Relaxed structures: Pm-3m KMgF3(110) on Fd-3m MgAl2O4(110)

2 cells of KMgF3(110) on 1 of MgAl2O4(110), with [1-10] along [1-10]; the film is strained by +2.1% and +2.1% in the plane and −1.1% along its normal. The learned potential PET-MAD placed the film on the substrate, for up to three pairs of terminations. DFT then relaxed up to 6 Å on each side of the interface, with the rest of the substrate held and the rest of the film rigid, and the same atoms of each slab alone.

The interface (28 Al, 42 F, 14 K, 28 Mg and 56 O atoms), relaxed in r2SCAN+rVV10:
168
Lattice="5.7005 0 0 0 8.0617 0 0 0 53.76" pbc="T T F"
O 3.697 4.549 7.238
O 2.929 1.198 7.444
Al 3.006 3.001 7.571
Mg 2.95 5.984 8.437
O 1.476 2.97 8.501
Mg 5.477 4.125 8.49
O 1.402 7.169 8.646
Al 1.571 0.89 8.718
O 4.378 7.204 8.754
Al 4.166 0.88 8.859
O 4.21 2.736 8.903
O 0.067 0.906 9.778
Al 0.059 6.991 9.93
O 2.78 1.151 10.06
Al 2.868 3.035 10.205
O 2.862 4.902 10.186
O 0.004 5.119 10.158
Mg 0.008 1.99 11.442
O 1.563 3.14 11.5
Al 1.419 5.048 11.466
Al 4.286 5.063 11.48
O 1.259 6.923 11.471
O 4.456 6.942 11.491
Mg 2.849 7.974 11.545
O 4.139 3.13 11.552
O 2.85 4.93 12.754
O 0 5.147 12.754
Al 2.85 3.023 12.907
Al 0 7.054 12.907
O 0 0.899 13.06
O 2.85 1.116 13.06
Al 1.425 1.008 14.332
Al 4.275 1.008 14.332
O 1.578 2.915 14.332
O 4.122 2.915 14.332
Mg 0 4.031 14.332
Mg 2.85 6.046 14.332
O 1.272 7.162 14.332
O 4.429 7.162 14.332
O 0 0.899 15.604
O 2.85 1.116 15.604
Al 2.85 3.023 15.757
Al 0 7.054 15.757
O 2.85 4.93 15.91
O 0 5.147 15.91
Mg 2.85 0 17.182
Mg 0 2.015 17.182
O 1.578 3.131 17.182
O 4.122 3.131 17.182
Al 1.425 5.039 17.182
Al 4.275 5.039 17.182
O 1.272 6.946 17.182
O 4.429 6.946 17.182
O 2.85 4.93 18.454
O 0 5.147 18.454
Al 2.85 3.023 18.607
Al 0 7.054 18.607
O 0 0.899 18.761
O 2.85 1.116 18.761
Al 1.425 1.008 20.032
Al 4.275 1.008 20.032
O 1.578 2.915 20.032
O 4.122 2.915 20.032
Mg 0 4.031 20.032
Mg 2.85 6.046 20.032
O 1.272 7.162 20.032
O 4.429 7.162 20.032
O 0 0.899 21.304
O 2.85 1.116 21.304
Al 2.85 3.023 21.458
Al 0 7.054 21.458
O 2.85 4.93 21.611
O 0 5.147 21.611
Mg 5.698 2.001 22.896
O 1.57 3.131 22.866
O 4.132 3.137 22.861
Al 1.42 5.058 22.883
Al 4.279 5.056 22.882
O 1.258 6.945 22.893
O 4.442 6.939 22.878
Mg 2.855 8.018 22.867
Al 2.855 3.028 24.219
O 2.845 4.909 24.165
O 0.001 5.137 24.182
O 2.873 1.154 24.401
Al 5.68 7.025 24.417
O 0.002 0.933 24.539
Al 1.502 0.936 25.614
O 4.319 7.202 25.646
Al 4.243 0.929 25.687
O 1.518 2.851 25.69
O 4.156 2.899 25.67
O 1.321 7.22 25.698
Mg 0.019 4.083 25.785
Mg 2.825 6.027 25.789
Al 2.882 3.069 26.886
O 2.744 1.187 27.032
F 5.351 1.075 27.258
O 2.541 4.741 27.275
F 5.31 4.776 27.522
K 0.887 6.891 28.35
F 3.686 2.902 28.64
Mg 3.773 0.828 28.702
Mg 3.767 5.044 28.767
F 3.799 6.976 28.836
K 0.754 2.949 28.942
F 2.294 0.94 30.052
F 5.151 0.972 30.11
F 2.328 4.918 30.16
F 5.128 4.888 30.202
Mg 0.899 0.892 31.49
K 3.725 2.928 31.538
Mg 0.899 4.965 31.526
F 0.888 6.964 31.504
K 3.744 6.96 31.526
F 0.902 2.921 31.557
F 2.334 0.903 32.882
F 5.175 0.906 32.897
F 2.323 4.954 32.916
F 5.184 4.951 32.927
Mg 3.749 0.913 34.292
K 0.899 2.929 34.292
F 3.749 2.929 34.292
Mg 3.749 4.944 34.292
K 0.899 6.96 34.292
F 3.749 6.96 34.292
F 2.324 0.913 35.672
F 5.175 0.913 35.672
F 2.324 4.944 35.672
F 5.175 4.944 35.672
Mg 0.899 0.913 37.053
F 0.899 2.929 37.053
K 3.749 2.929 37.053
Mg 0.899 4.944 37.053
F 0.899 6.96 37.053
K 3.749 6.96 37.053
F 2.324 0.913 38.434
F 5.175 0.913 38.434
F 2.324 4.944 38.434
F 5.175 4.944 38.434
Mg 3.749 0.913 39.814
K 0.899 2.929 39.814
F 3.749 2.929 39.814
Mg 3.749 4.944 39.814
K 0.899 6.96 39.814
F 3.749 6.96 39.814
F 2.324 0.913 41.195
F 5.175 0.913 41.195
F 2.324 4.944 41.195
F 5.175 4.944 41.195
Mg 0.888 0.914 42.596
F 0.91 2.929 42.592
K 3.709 2.928 42.562
Mg 0.888 4.945 42.596
F 0.91 6.96 42.592
K 3.709 6.959 42.562
F 5.065 0.914 43.831
F 5.065 4.945 43.831
F 2.18 0.915 44.133
F 2.18 4.946 44.133
Mg 3.797 0.914 45.269
Mg 3.797 4.945 45.269
F 3.534 2.931 45.359
F 3.534 6.962 45.359
K 0.727 2.932 45.54
K 0.727 6.963 45.54
F 5.162 0.915 46.544
F 5.162 4.946 46.544

The strained slab of Pm-3m KMgF3(110) alone (42 F, 14 K and 14 Mg atoms), relaxed in r2SCAN+rVV10:
70
Lattice="5.7005 0 0 0 8.0617 0 0 0 32" pbc="T T F"
F 5.183 0.922 6.526
F 5.184 4.954 6.526
K 0.738 2.938 7.491
K 0.739 6.969 7.49
F 3.55 2.938 7.704
F 3.551 6.968 7.704
Mg 3.804 0.922 7.779
Mg 3.804 4.953 7.779
F 2.169 0.923 8.886
F 2.17 4.952 8.886
F 5.044 0.922 9.243
F 5.044 4.952 9.243
Mg 0.897 0.921 10.441
F 0.917 2.937 10.447
Mg 0.898 4.952 10.441
F 0.916 6.968 10.447
K 3.725 2.937 10.486
K 3.728 6.968 10.488
F 2.375 0.921 11.789
F 2.375 4.952 11.789
F 5.231 0.921 11.899
F 5.231 4.952 11.899
Mg 3.763 0.921 13.233
K 0.912 2.936 13.233
F 3.763 2.936 13.233
Mg 3.763 4.952 13.233
K 0.912 6.967 13.233
F 3.763 6.967 13.233
F 2.337 0.921 14.613
F 5.188 0.921 14.613
F 2.337 4.952 14.613
F 5.188 4.952 14.613
Mg 0.912 0.921 15.994
F 0.912 2.936 15.994
K 3.763 2.936 15.994
Mg 0.912 4.952 15.994
F 0.912 6.967 15.994
K 3.763 6.967 15.994
F 2.337 0.921 17.375
F 5.188 0.921 17.375
F 2.337 4.952 17.375
F 5.188 4.952 17.375
Mg 3.763 0.921 18.755
K 0.912 2.936 18.755
F 3.763 2.936 18.755
Mg 3.763 4.952 18.755
K 0.912 6.967 18.755
F 3.763 6.967 18.755
F 2.337 0.921 20.136
F 5.188 0.921 20.136
F 2.337 4.952 20.136
F 5.188 4.952 20.136
Mg 0.901 0.921 21.537
F 0.923 2.937 21.533
K 3.722 2.935 21.503
Mg 0.901 4.952 21.537
F 0.923 6.967 21.533
K 3.722 6.966 21.503
F 5.078 0.921 22.771
F 5.078 4.952 22.771
F 2.193 0.922 23.074
F 2.193 4.953 23.074
Mg 3.81 0.922 24.21
Mg 3.81 4.952 24.21
F 3.547 2.938 24.3
F 3.547 6.969 24.3
K 0.74 2.939 24.481
K 0.74 6.97 24.481
F 5.175 0.923 25.485
F 5.175 4.954 25.485
